Relaxed structures: Y3GeTe2

In Y3GeTe2, one Y atom in 18 (site 2 of 2) was replaced by Sc, Lu or Hf. All runs used one cell of 36 atoms, in which the atoms and the lattice relaxed.

Y3GeTe2 (C2/m), relaxed in PBEsol:
{"group": "C2/m", "cell": {"a": 7.335, "b": 12.687, "c": 7.396, "beta": 109.28}, "sites": [["Ge", "4g", 0, 0.3319, 0], ["Te", "2a", 0, 0, 0], ["Te", "2d", 0, 0.5, 0.5], ["Te", "4h", 0, 0.1594, 0.5], ["Y", "4i", 0.2219, 0.5, 0.2235], ["Y", "8j", 0.2468, 0.3241, 0.7706]]}

Sc substituting for Y (site 2 of 2) in Y3GeTe2 (C2/m), 1 in 18, relaxed in r2SCAN:
36
Lattice="1.2357 -6.4206 7.081 1.2373 6.4154 7.076 -9.8894 -0.004 7.0839" pbc="T T T"
Te 0 0 0.004
Te -1.233 -2.053 3.541
Te -1.235 2.05 3.539
Y -0.065 -4.146 5.474
Y -7.271 0.006 5.502
Y 0.172 -0.007 5.505
Y -0.078 4.146 5.47
Ge -2.473 -4.268 7.074
Te -2.471 0 7.073
Ge -2.475 4.262 7.073
Y -5.109 0.016 8.639
Y -4.876 -4.167 8.672
Y -1.147 -2.272 8.68
Y -1.154 2.267 8.682
Y -4.87 4.154 8.679
Te -3.769 -2.063 10.635
Te 0.006 -0.003 10.615
Te -3.709 2.053 10.609
Te -7.382 -4.305 10.672
Te -7.378 -0.057 10.662
Y -2.565 -4.141 12.54
Y -6.258 2.262 12.549
Y -2.552 4.145 12.545
Y -2.323 -0.009 12.569
Sc -6.298 -2.329 12.655
Ge -4.973 -4.235 14.136
Te -4.974 -0.058 14.107
Ge -8.606 -2.162 14.158
Ge -8.646 2.148 14.165
Ge -4.944 4.262 14.151
Y -0.155 -0.005 15.728
Y -7.33 -4.169 15.785
Y -7.547 0.01 15.75
Y -7.33 4.147 15.771
Te -6.18 -2.059 17.703
Te -2.477 -0.004 17.692

Sc substituting for Y (site 2 of 2) in Y3GeTe2 (C2/m), 1 in 18, relaxed in PBEsol:
36
Lattice="1.2205 -6.3292 6.9674 1.2211 6.3254 6.9639 -9.7543 -0.0024 6.9693" pbc="T T T"
Te 0 0.001 0.003
Te -1.215 -2.015 3.484
Te -1.218 2.012 3.484
Y -0.058 -4.097 5.37
Y -7.183 0.006 5.404
Y 0.159 -0.007 5.411
Y -0.071 4.101 5.365
Ge -2.438 -4.202 6.96
Te -2.436 0.001 6.959
Ge -2.44 4.198 6.96
Y -5.027 0.021 8.504
Y -1.14 -2.227 8.563
Y -1.143 2.224 8.562
Y -4.808 4.109 8.559
Te 0.009 0 10.446
Te -3.658 2.017 10.44
Te -7.279 -4.246 10.5
Te -3.732 -2.026 10.468
Te -7.269 -0.065 10.498
Y -2.52 -4.094 12.32
Y -6.166 2.222 12.329
Y -2.51 4.101 12.325
Sc -6.203 -2.275 12.425
Y -2.299 -0.008 12.358
Ge -4.905 -4.165 13.906
Ge -8.484 -2.133 13.935
Te -4.906 -0.059 13.875
Ge -8.527 2.125 13.937
Ge -4.875 4.2 13.925
Y -7.429 0.019 15.511
Y -0.14 -0.004 15.486
Y -3.596 2.201 15.508
Y -7.236 4.103 15.534
Y -7.231 -4.126 15.556
Te -6.093 -2.019 17.418
Te -2.441 -0.001 17.41

Lu substituting for Y (site 2 of 2) in Y3GeTe2 (C2/m), 1 in 18, relaxed in r2SCAN:
36
Lattice="1.2403 -6.4272 7.0868 1.2404 6.4257 7.0854 -9.9013 -0.0009 7.0881" pbc="T T T"
Te 0.001 0.002 0.001
Te -1.235 -2.056 3.543
Te -1.234 2.056 3.541
Y -0.077 -4.152 5.48
Y -7.272 -0.001 5.51
Y 0.162 -0.001 5.512
Y -0.078 4.154 5.478
Ge -2.474 -4.27 7.085
Te -2.473 0 7.085
Ge -2.474 4.27 7.083
Y -4.873 -4.161 8.685
Y -1.154 -2.274 8.692
Y -5.108 0.006 8.654
Y -1.154 2.273 8.692
Y -4.867 4.156 8.692
Te -3.75 -2.06 10.646
Te 0.006 -0.001 10.627
Te -3.711 2.056 10.625
Te -7.402 -0.033 10.655
Y -2.553 -4.151 12.56
Lu -6.281 -2.297 12.606
Y -2.317 -0.002 12.592
Y -6.266 2.273 12.563
Y -2.552 4.153 12.562
Te -4.961 -0.025 14.147
Ge -4.957 -4.256 14.161
Ge -8.641 -2.158 14.171
Ge -8.658 2.156 14.175
Ge -4.947 4.27 14.17
Y -0.15 -0.001 15.745
Y -7.337 -4.161 15.788
Y -7.57 0.007 15.755
Y -7.341 4.154 15.78
Te -6.183 -2.056 17.715
Te -2.472 0 17.712
Te -6.166 2.086 17.738

Lu substituting for Y (site 2 of 2) in Y3GeTe2 (C2/m), 1 in 18, relaxed in PBEsol:
36
Lattice="1.2243 -6.3374 6.9743 1.2245 6.3364 6.9734 -9.7675 -0.0007 6.9747" pbc="T T T"
Te -1.218 -2.019 3.487
Te -1.217 2.019 3.486
Y -0.069 -4.105 5.376
Y -7.185 0 5.413
Y 0.149 -0.002 5.417
Y -0.07 4.109 5.372
Te 1.225 -6.335 6.974
Ge -2.44 -4.206 6.972
Te -2.439 0 6.972
Ge -2.44 4.206 6.97
Y -5.026 0.008 8.523
Y -4.813 -4.117 8.563
Y -1.146 -2.23 8.575
Y -1.143 2.23 8.573
Y -4.806 4.111 8.572
Te -3.702 -2.024 10.476
Te -7.3 -0.034 10.486
Te 0.007 0 10.459
Te -3.66 2.02 10.457
Y -2.511 -4.105 12.342
Y -6.174 2.231 12.345
Y -2.51 4.108 12.344
Lu -6.191 -2.251 12.387
Y -2.295 -0.002 12.382
Ge -4.887 -4.193 13.937
Ge -8.526 -2.131 13.95
Te -4.892 -0.023 13.922
Ge -8.541 2.13 13.948
Ge -4.879 4.207 13.945
Y -7.454 0.01 15.514
Y -0.135 -0.001 15.505
Y -7.247 4.109 15.546
Y -7.241 -4.117 15.557
Te -6.098 -2.019 17.434
Te -2.436 0.001 17.432
Te -6.083 2.049 17.454

Hf substituting for Y (site 2 of 2) in Y3GeTe2 (C2/m), 1 in 18, relaxed in r2SCAN:
36
Lattice="1.2322 -6.4126 7.0837 1.2359 6.4032 7.0745 -9.8679 -0.0079 7.0841" pbc="T T T"
Te -0.005 -0.004 0.007
Te -1.226 -2.051 3.54
Te -1.235 2.045 3.541
Y -0.048 -4.147 5.468
Y -7.271 0.013 5.503
Y 0.183 -0.01 5.501
Y -0.077 4.135 5.472
Ge -2.464 -4.261 7.069
Te -2.462 -0.004 7.072
Ge -2.473 4.254 7.07
Y -5.105 0.037 8.621
Y -4.863 -4.16 8.656
Y -1.123 -2.27 8.668
Y -1.152 2.258 8.681
Y -4.874 4.15 8.671
Te 0.013 -0.007 10.61
Te -3.701 2.049 10.604
Te -7.345 -4.267 10.696
Te -3.809 -2.068 10.661
Te -7.331 -0.099 10.69
Y -2.563 -4.136 12.54
Y -6.244 2.265 12.544
Y -2.545 4.14 12.537
Y -2.309 -0.011 12.559
Hf -6.309 -2.374 12.744
Ge -4.972 -4.23 14.137
Te -4.974 -0.082 14.075
Ge -4.931 4.253 14.144
Ge -8.577 -2.17 14.162
Ge -8.623 2.138 14.167
Y -7.515 0.001 15.746
Y -0.157 -0.008 15.727
Y -7.318 -4.177 15.791
Y -7.312 4.141 15.764
Te -6.169 -2.059 17.705
Te -2.48 -0.004 17.688

Hf substituting for Y (site 2 of 2) in Y3GeTe2 (C2/m), 1 in 18, relaxed in PBEsol:
36
Lattice="1.2178 -6.3218 6.9713 1.2207 6.3136 6.9634 -9.7336 -0.0066 6.9695" pbc="T T T"
Te -0.005 0 0.004
Te -1.207 -2.012 3.483
Te -1.217 2.007 3.485
Y -0.044 -4.096 5.365
Y -7.179 0.011 5.405
Y 0.173 -0.01 5.409
Y -0.069 4.091 5.366
Ge -2.429 -4.195 6.956
Te -2.424 -0.002 6.957
Ge -2.438 4.19 6.957
Y -5.016 0.034 8.488
Y -1.128 -2.226 8.56
Y -1.141 2.218 8.561
Y -4.807 4.105 8.552
Te 0.018 -0.004 10.44
Te -3.65 2.012 10.436
Te -7.245 -4.214 10.517
Te -3.778 -2.032 10.499
Te -7.218 -0.109 10.527
Y -2.516 -4.089 12.322
Y -2.281 -0.011 12.349
Y -6.152 2.226 12.326
Y -2.502 4.095 12.318
Hf -6.217 -2.321 12.511
Te -4.9 -0.077 13.845
Ge -4.901 -4.165 13.912
Ge -8.461 -2.143 13.949
Ge -8.504 2.115 13.938
Ge -4.862 4.193 13.92
Y -7.397 0.015 15.507
Y -0.14 -0.007 15.486
Y -3.583 2.194 15.49
Y -7.22 4.097 15.527
Y -7.217 -4.138 15.568
Te -6.081 -2.019 17.42
Te -2.442 -0.001 17.408
